Relaxed structures from a DFT study of the reaction In (adatom) + Sb (top layer) → In (top layer) + Sb (adatom) (incorporation of an adatom) on clean Si(001)-2×1, with its top layer of Sb

They can include metastable forms, forms that only their symmetry keeps from distorting, and reference structures, such as a clean host or a free molecule. Many lattices were held, and may come from another functional. Learned potentials proposed many of the starting structures, and made any amorphous part.

A slab (32 H, 1 In, 16 Sb and 96 Si atoms, net moment 1 μB), relaxed in r2SCAN+rVV10 with the first 64 atoms held:
145
Lattice="15.3748 0 0 0 15.3748 0 0 0 25" pbc="T T F"
H 1.922 0.789 6
H 5.766 0.789 6
H 9.609 0.789 6
H 13.453 0.789 6
H 1.922 3.055 6
H 5.766 3.055 6
H 9.609 3.055 6
H 13.453 3.055 6
H 1.922 4.633 6
H 5.766 4.633 6
H 9.609 4.633 6
H 13.453 4.633 6
H 1.922 6.899 6
H 5.766 6.899 6
H 9.609 6.899 6
H 13.453 6.899 6
H 1.922 8.476 6
H 5.766 8.476 6
H 9.609 8.476 6
H 13.453 8.476 6
H 1.922 10.742 6
H 5.766 10.742 6
H 9.609 10.742 6
H 13.453 10.742 6
H 1.922 12.32 6
H 5.766 12.32 6
H 9.609 12.32 6
H 13.453 12.32 6
H 1.922 14.586 6
H 5.766 14.586 6
H 9.609 14.586 6
H 13.453 14.586 6
Si 1.922 1.922 6.968
Si 5.766 1.922 6.968
Si 9.609 1.922 6.968
Si 13.453 1.922 6.968
Si 1.922 5.766 6.968
Si 5.766 5.766 6.968
Si 9.609 5.766 6.968
Si 13.453 5.766 6.968
Si 1.922 9.609 6.968
Si 5.766 9.609 6.968
Si 9.609 9.609 6.968
Si 13.453 9.609 6.968
Si 1.922 13.453 6.968
Si 5.766 13.453 6.968
Si 9.609 13.453 6.968
Si 13.453 13.453 6.968
Si 0 1.922 8.327
Si 3.844 1.922 8.327
Si 7.687 1.922 8.327
Si 11.531 1.922 8.327
Si 0 5.766 8.327
Si 3.844 5.766 8.327
Si 7.687 5.766 8.327
Si 11.531 5.766 8.327
Si 0 9.609 8.327
Si 3.844 9.609 8.327
Si 7.687 9.609 8.327
Si 11.531 9.609 8.327
Si 0 13.453 8.327
Si 3.844 13.453 8.327
Si 7.687 13.453 8.327
Si 11.531 13.453 8.327
Si 3.868 0 9.683
Si 7.664 0 9.683
Si 11.56 0 9.68
Si 15.348 0 9.681
Si 3.853 3.837 9.685
Si 7.679 3.841 9.695
Si 11.544 3.847 9.669
Si 15.369 3.846 9.668
Si 3.875 7.687 9.688
Si 7.661 7.687 9.688
Si 11.544 7.687 9.699
Si 15.343 7.687 9.683
Si 3.852 11.538 9.685
Si 7.679 11.533 9.695
Si 11.544 11.528 9.669
Si 15.369 11.529 9.668
Si 1.919 0 10.975
Si 9.615 0 10.973
Si 1.912 3.814 11.006
Si 9.63 3.815 11.012
Si 13.459 3.883 11.035
Si 1.919 7.688 10.968
Si 9.593 7.687 11.005
Si 13.459 11.491 11.035
Si 1.912 11.561 11.006
Si 9.63 11.559 11.012
Si 5.766 0 11.1
Si 13.454 0 11.101
Si 5.757 3.85 11.083
Si 5.773 7.687 11.123
Si 13.449 7.687 11.115
Si 5.756 11.525 11.082
Si 9.598 5.744 12.328
Si 1.913 5.761 12.289
Si 1.914 9.614 12.289
Si 9.597 9.63 12.329
Si 1.9 1.878 12.352
Si 9.635 1.876 12.353
Si 13.455 1.995 12.405
Si 13.455 13.379 12.406
Si 1.9 13.497 12.352
Si 9.635 13.498 12.354
Si 5.764 1.94 12.471
Si 5.748 5.747 12.501
Si 13.455 5.75 12.489
Si 5.748 9.628 12.501
Si 13.455 9.624 12.489
Si 5.765 13.434 12.47
Si 0.006 1.916 13.738
Si 3.774 1.932 13.74
Si 7.757 1.915 13.737
Si 11.53 1.915 13.739
Si 0.099 5.755 13.736
Si 3.725 5.76 13.739
Si 0.099 9.62 13.737
Si 3.726 9.614 13.739
Si 3.775 13.443 13.739
Si 0.007 13.459 13.738
Si 7.758 13.458 13.738
Si 11.53 13.459 13.739
Si 7.739 5.628 13.759
Si 11.455 5.762 13.756
Si 11.455 9.611 13.755
Si 7.738 9.747 13.76
In 8.622 7.687 14.923
Sb 3.407 0 15.395
Sb 8.128 -0.001 15.392
Sb 11.965 0 15.424
Sb 14.949 0 15.422
Sb 0.435 3.828 15.428
Sb 3.391 3.84 15.434
Sb 11.103 3.822 15.437
Sb 0.428 7.687 15.422
Sb 3.387 7.687 15.423
Sb 0.435 11.546 15.428
Sb 3.392 11.535 15.434
Sb 11.103 11.551 15.436
Sb 8.143 3.766 15.474
Sb 11.412 7.687 15.49
Sb 8.143 11.608 15.475
Sb 5.771 15.367 16.963

A slab (32 H, 1 In, 16 Sb and 96 Si atoms, net moment 1 μB), relaxed in r2SCAN+rVV10 with the first 64 atoms held:
145
Lattice="15.3748 0 0 0 15.3748 0 0 0 25" pbc="T T F"
H 1.922 0.789 6
H 5.766 0.789 6
H 9.609 0.789 6
H 13.453 0.789 6
H 1.922 3.055 6
H 5.766 3.055 6
H 9.609 3.055 6
H 13.453 3.055 6
H 1.922 4.633 6
H 5.766 4.633 6
H 9.609 4.633 6
H 13.453 4.633 6
H 1.922 6.899 6
H 5.766 6.899 6
H 9.609 6.899 6
H 13.453 6.899 6
H 1.922 8.476 6
H 5.766 8.476 6
H 9.609 8.476 6
H 13.453 8.476 6
H 1.922 10.742 6
H 5.766 10.742 6
H 9.609 10.742 6
H 13.453 10.742 6
H 1.922 12.32 6
H 5.766 12.32 6
H 9.609 12.32 6
H 13.453 12.32 6
H 1.922 14.586 6
H 5.766 14.586 6
H 9.609 14.586 6
H 13.453 14.586 6
Si 1.922 1.922 6.968
Si 5.766 1.922 6.968
Si 9.609 1.922 6.968
Si 13.453 1.922 6.968
Si 1.922 5.766 6.968
Si 5.766 5.766 6.968
Si 9.609 5.766 6.968
Si 13.453 5.766 6.968
Si 1.922 9.609 6.968
Si 5.766 9.609 6.968
Si 9.609 9.609 6.968
Si 13.453 9.609 6.968
Si 1.922 13.453 6.968
Si 5.766 13.453 6.968
Si 9.609 13.453 6.968
Si 13.453 13.453 6.968
Si 0 1.922 8.327
Si 3.844 1.922 8.327
Si 7.687 1.922 8.327
Si 11.531 1.922 8.327
Si 0 5.766 8.327
Si 3.844 5.766 8.327
Si 7.687 5.766 8.327
Si 11.531 5.766 8.327
Si 0 9.609 8.327
Si 3.844 9.609 8.327
Si 7.687 9.609 8.327
Si 11.531 9.609 8.327
Si 0 13.453 8.327
Si 3.844 13.453 8.327
Si 7.687 13.453 8.327
Si 11.531 13.453 8.327
Si 11.542 0.005 9.691
Si 15.36 0.004 9.69
Si 3.867 3.841 9.675
Si 7.661 3.845 9.684
Si 11.557 3.842 9.678
Si 15.355 3.842 9.677
Si 3.858 7.691 9.679
Si 7.679 7.691 9.678
Si 11.531 7.684 9.704
Si 15.36 7.683 9.69
Si 3.87 11.535 9.679
Si 7.662 11.53 9.688
Si 11.562 11.532 9.68
Si 15.35 11.533 9.678
Si 3.852 15.37 9.671
Si 7.676 15.37 9.673
Si 1.93 0.026 11.005
Si 9.598 0.031 11.009
Si 1.924 3.841 10.973
Si 9.615 3.842 10.974
Si 1.93 7.656 11.008
Si 9.584 7.661 11.039
Si 1.922 11.53 10.967
Si 9.619 11.531 10.972
Si 5.763 15.327 11.044
Si 5.756 3.839 11.093
Si 13.459 3.839 11.086
Si 5.774 7.731 11.057
Si 13.451 7.703 11.092
Si 5.758 11.538 11.107
Si 13.46 11.538 11.102
Si 13.451 15.364 11.093
Si 1.938 1.962 12.347
Si 1.92 9.605 12.288
Si 9.597 9.624 12.325
Si 1.926 13.454 12.29
Si 9.613 13.459 12.292
Si 5.759 1.846 12.405
Si 9.582 1.968 12.356
Si 1.94 5.718 12.352
Si 9.582 5.702 12.378
Si 5.76 5.821 12.407
Si 13.451 1.907 12.467
Si 13.459 5.773 12.452
Si 5.753 9.624 12.495
Si 13.458 9.624 12.496
Si 5.768 13.456 12.505
Si 13.457 13.454 12.506
Si 0.066 1.911 13.736
Si 3.829 1.918 13.732
Si 7.683 1.915 13.742
Si 11.461 1.919 13.736
Si 0.062 5.774 13.734
Si 3.833 5.754 13.736
Si 11.497 5.781 13.749
Si 0.105 9.61 13.736
Si 3.731 9.602 13.737
Si 0.111 13.455 13.74
Si 3.74 13.458 13.741
Si 7.8 13.483 13.742
Si 11.431 13.457 13.74
Si 7.651 5.625 13.761
Si 11.454 9.605 13.754
Si 7.744 9.726 13.756
In 8.614 7.654 14.929
Sb 0.442 0.004 15.432
Sb 3.4 0.012 15.428
Sb 8.146 0.022 15.429
Sb 11.102 0.009 15.431
Sb 0.433 3.844 15.391
Sb 4.235 3.829 15.422
Sb 11.09 3.848 15.395
Sb 0.443 7.684 15.428
Sb 3.4 7.669 15.42
Sb 0.446 11.531 15.429
Sb 3.402 11.528 15.426
Sb 11.092 11.539 15.436
Sb 7.212 3.766 15.474
Sb 11.407 7.689 15.494
Sb 8.133 11.6 15.463
Sb 13.449 3.74 16.966

A slab (32 H, 1 In, 16 Sb and 96 Si atoms, net moment 1 μB), relaxed in r2SCAN+rVV10 with the first 64 atoms held:
145
Lattice="15.3748 0 0 0 15.3748 0 0 0 25" pbc="T T F"
H 1.922 0.789 6
H 5.766 0.789 6
H 9.609 0.789 6
H 13.453 0.789 6
H 1.922 3.055 6
H 5.766 3.055 6
H 9.609 3.055 6
H 13.453 3.055 6
H 1.922 4.633 6
H 5.766 4.633 6
H 9.609 4.633 6
H 13.453 4.633 6
H 1.922 6.899 6
H 5.766 6.899 6
H 9.609 6.899 6
H 13.453 6.899 6
H 1.922 8.476 6
H 5.766 8.476 6
H 9.609 8.476 6
H 13.453 8.476 6
H 1.922 10.742 6
H 5.766 10.742 6
H 9.609 10.742 6
H 13.453 10.742 6
H 1.922 12.32 6
H 5.766 12.32 6
H 9.609 12.32 6
H 13.453 12.32 6
H 1.922 14.586 6
H 5.766 14.586 6
H 9.609 14.586 6
H 13.453 14.586 6
Si 1.922 1.922 6.968
Si 5.766 1.922 6.968
Si 9.609 1.922 6.968
Si 13.453 1.922 6.968
Si 1.922 5.766 6.968
Si 5.766 5.766 6.968
Si 9.609 5.766 6.968
Si 13.453 5.766 6.968
Si 1.922 9.609 6.968
Si 5.766 9.609 6.968
Si 9.609 9.609 6.968
Si 13.453 9.609 6.968
Si 1.922 13.453 6.968
Si 5.766 13.453 6.968
Si 9.609 13.453 6.968
Si 13.453 13.453 6.968
Si 0 1.922 8.327
Si 3.844 1.922 8.327
Si 7.687 1.922 8.327
Si 11.531 1.922 8.327
Si 0 5.766 8.327
Si 3.844 5.766 8.327
Si 7.687 5.766 8.327
Si 11.531 5.766 8.327
Si 0 9.609 8.327
Si 3.844 9.609 8.327
Si 7.687 9.609 8.327
Si 11.531 9.609 8.327
Si 0 13.453 8.327
Si 3.844 13.453 8.327
Si 7.687 13.453 8.327
Si 11.531 13.453 8.327
Si 3.876 0 9.685
Si 7.661 0 9.685
Si 11.561 0 9.683
Si 15.349 0 9.682
Si 3.845 3.838 9.671
Si 7.672 3.839 9.672
Si 11.551 3.843 9.681
Si 15.362 3.849 9.693
Si 3.876 7.687 9.691
Si 7.658 7.687 9.683
Si 11.547 7.687 9.687
Si 15.351 7.687 9.684
Si 3.845 11.537 9.671
Si 7.672 11.536 9.672
Si 11.551 11.532 9.681
Si 15.361 11.526 9.693
Si 1.924 0 10.968
Si 9.612 0 10.97
Si 5.753 3.792 11.042
Si 1.927 3.878 11.015
Si 9.609 3.86 10.985
Si 1.924 7.688 10.98
Si 9.596 7.687 10.984
Si 1.928 11.498 11.014
Si 9.609 11.516 10.984
Si 5.753 11.583 11.042
Si 5.77 0 11.119
Si 13.457 0 11.11
Si 13.451 3.831 11.093
Si 5.776 7.687 11.119
Si 13.449 7.687 11.098
Si 13.451 11.543 11.093
Si 1.928 1.925 12.291
Si 9.616 1.926 12.289
Si 9.596 5.78 12.329
Si 9.595 9.595 12.328
Si 1.928 13.45 12.291
Si 9.616 13.449 12.289
Si 5.771 5.67 12.421
Si 1.939 5.814 12.365
Si 1.941 9.562 12.364
Si 5.771 9.704 12.42
Si 5.771 1.924 12.508
Si 13.461 1.921 12.507
Si 13.447 5.748 12.471
Si 13.447 9.626 12.472
Si 5.771 13.451 12.508
Si 13.46 13.454 12.507
Si 0.114 1.924 13.742
Si 3.742 1.928 13.741
Si 7.806 1.92 13.743
Si 11.434 1.921 13.738
Si 7.74 5.635 13.725
Si 0.055 5.759 13.745
Si 11.454 5.752 13.733
Si 0.057 9.616 13.743
Si 11.451 9.623 13.732
Si 7.738 9.738 13.725
Si 3.742 13.447 13.741
Si 0.114 13.451 13.742
Si 7.805 13.455 13.742
Si 11.433 13.453 13.738
Si 3.827 5.78 13.759
Si 3.827 9.595 13.76
In 6.874 7.687 14.924
Sb 0.452 0 15.432
Sb 3.41 0 15.429
Sb 8.128 0 15.422
Sb 11.087 0 15.428
Sb 0.443 3.847 15.436
Sb 11.116 3.84 15.434
Sb 3.4 3.853 15.432
Sb 0.338 7.688 15.424
Sb 10.987 7.687 15.36
Sb 0.442 11.527 15.435
Sb 3.4 11.522 15.432
Sb 11.115 11.533 15.434
Sb 8.16 3.799 15.469
Sb 4.071 7.687 15.509
Sb 8.159 11.574 15.468
Sb 13.323 7.737 16.959

A slab (32 H, 1 In, 16 Sb and 96 Si atoms, net moment 1 μB), relaxed in r2SCAN+rVV10 with the first 64 atoms held:
145
Lattice="15.3748 0 0 0 15.3748 0 0 0 25" pbc="T T F"
H 1.922 0.789 6
H 5.766 0.789 6
H 9.609 0.789 6
H 13.453 0.789 6
H 1.922 3.055 6
H 5.766 3.055 6
H 9.609 3.055 6
H 13.453 3.055 6
H 1.922 4.633 6
H 5.766 4.633 6
H 9.609 4.633 6
H 13.453 4.633 6
H 1.922 6.899 6
H 5.766 6.899 6
H 9.609 6.899 6
H 13.453 6.899 6
H 1.922 8.476 6
H 5.766 8.476 6
H 9.609 8.476 6
H 13.453 8.476 6
H 1.922 10.742 6
H 5.766 10.742 6
H 9.609 10.742 6
H 13.453 10.742 6
H 1.922 12.32 6
H 5.766 12.32 6
H 9.609 12.32 6
H 13.453 12.32 6
H 1.922 14.586 6
H 5.766 14.586 6
H 9.609 14.586 6
H 13.453 14.586 6
Si 1.922 1.922 6.968
Si 5.766 1.922 6.968
Si 9.609 1.922 6.968
Si 13.453 1.922 6.968
Si 1.922 5.766 6.968
Si 5.766 5.766 6.968
Si 9.609 5.766 6.968
Si 13.453 5.766 6.968
Si 1.922 9.609 6.968
Si 5.766 9.609 6.968
Si 9.609 9.609 6.968
Si 13.453 9.609 6.968
Si 1.922 13.453 6.968
Si 5.766 13.453 6.968
Si 9.609 13.453 6.968
Si 13.453 13.453 6.968
Si 0 1.922 8.327
Si 3.844 1.922 8.327
Si 7.687 1.922 8.327
Si 11.531 1.922 8.327
Si 0 5.766 8.327
Si 3.844 5.766 8.327
Si 7.687 5.766 8.327
Si 11.531 5.766 8.327
Si 0 9.609 8.327
Si 3.844 9.609 8.327
Si 7.687 9.609 8.327
Si 11.531 9.609 8.327
Si 0 13.453 8.327
Si 3.844 13.453 8.327
Si 7.687 13.453 8.327
Si 11.531 13.453 8.327
Si 3.871 0 9.681
Si 7.66 0 9.683
Si 11.56 0 9.681
Si 15.345 0 9.684
Si 3.867 3.84 9.674
Si 7.668 3.847 9.688
Si 11.557 3.845 9.681
Si 15.353 3.84 9.674
Si 3.872 7.687 9.684
Si 7.658 7.687 9.686
Si 11.547 7.687 9.693
Si 15.342 7.687 9.682
Si 3.867 11.535 9.674
Si 7.67 11.528 9.688
Si 11.558 11.53 9.681
Si 15.354 11.535 9.673
Si 1.921 0 10.965
Si 9.612 0 10.967
Si 1.921 3.843 10.964
Si 9.62 3.862 10.988
Si 1.918 7.687 10.964
Si 9.595 7.687 10.994
Si 1.922 11.532 10.964
Si 9.621 11.513 10.988
Si 5.763 0 11.109
Si 13.449 0 11.114
Si 5.757 3.832 11.093
Si 13.462 3.829 11.089
Si 5.767 7.687 11.114
Si 13.448 7.688 11.113
Si 5.758 11.543 11.092
Si 13.464 11.547 11.088
Si 1.922 1.922 12.284
Si 9.613 1.925 12.288
Si 1.914 5.765 12.283
Si 9.59 5.781 12.344
Si 1.916 9.61 12.283
Si 9.593 9.594 12.343
Si 9.613 13.45 12.288
Si 1.922 13.453 12.284
Si 5.765 1.92 12.505
Si 13.452 1.924 12.508
Si 5.745 5.741 12.483
Si 13.458 5.737 12.481
Si 5.746 9.634 12.482
Si 13.461 9.639 12.479
Si 5.765 13.454 12.505
Si 13.452 13.451 12.508
Si 0.108 1.922 13.734
Si 3.735 1.922 13.735
Si 7.796 1.906 13.733
Si 11.423 1.93 13.745
Si 0.1 5.762 13.732
Si 3.731 5.76 13.724
Si 0.101 9.614 13.732
Si 3.732 9.615 13.724
Si 11.463 9.627 13.748
Si 11.423 13.443 13.746
Si 0.108 13.453 13.734
Si 3.735 13.452 13.735
Si 7.796 13.466 13.734
Si 7.726 5.668 13.756
Si 11.459 5.749 13.75
Si 7.728 9.702 13.752
In 8.219 7.684 15.209
Sb 0.443 0 15.424
Sb 3.401 0 15.425
Sb 11.091 0 15.43
Sb 0.438 3.844 15.425
Sb 3.395 3.846 15.423
Sb 0.447 7.688 15.425
Sb 3.429 7.688 15.405
Sb 11.969 7.689 15.379
Sb 0.439 11.531 15.425
Sb 3.396 11.528 15.423
Sb 8.132 15.373 15.422
Sb 8.114 3.786 15.454
Sb 11.07 3.846 15.455
Sb 11.07 11.527 15.456
Sb 8.115 11.583 15.452
Sb 9.9 7.735 17.363
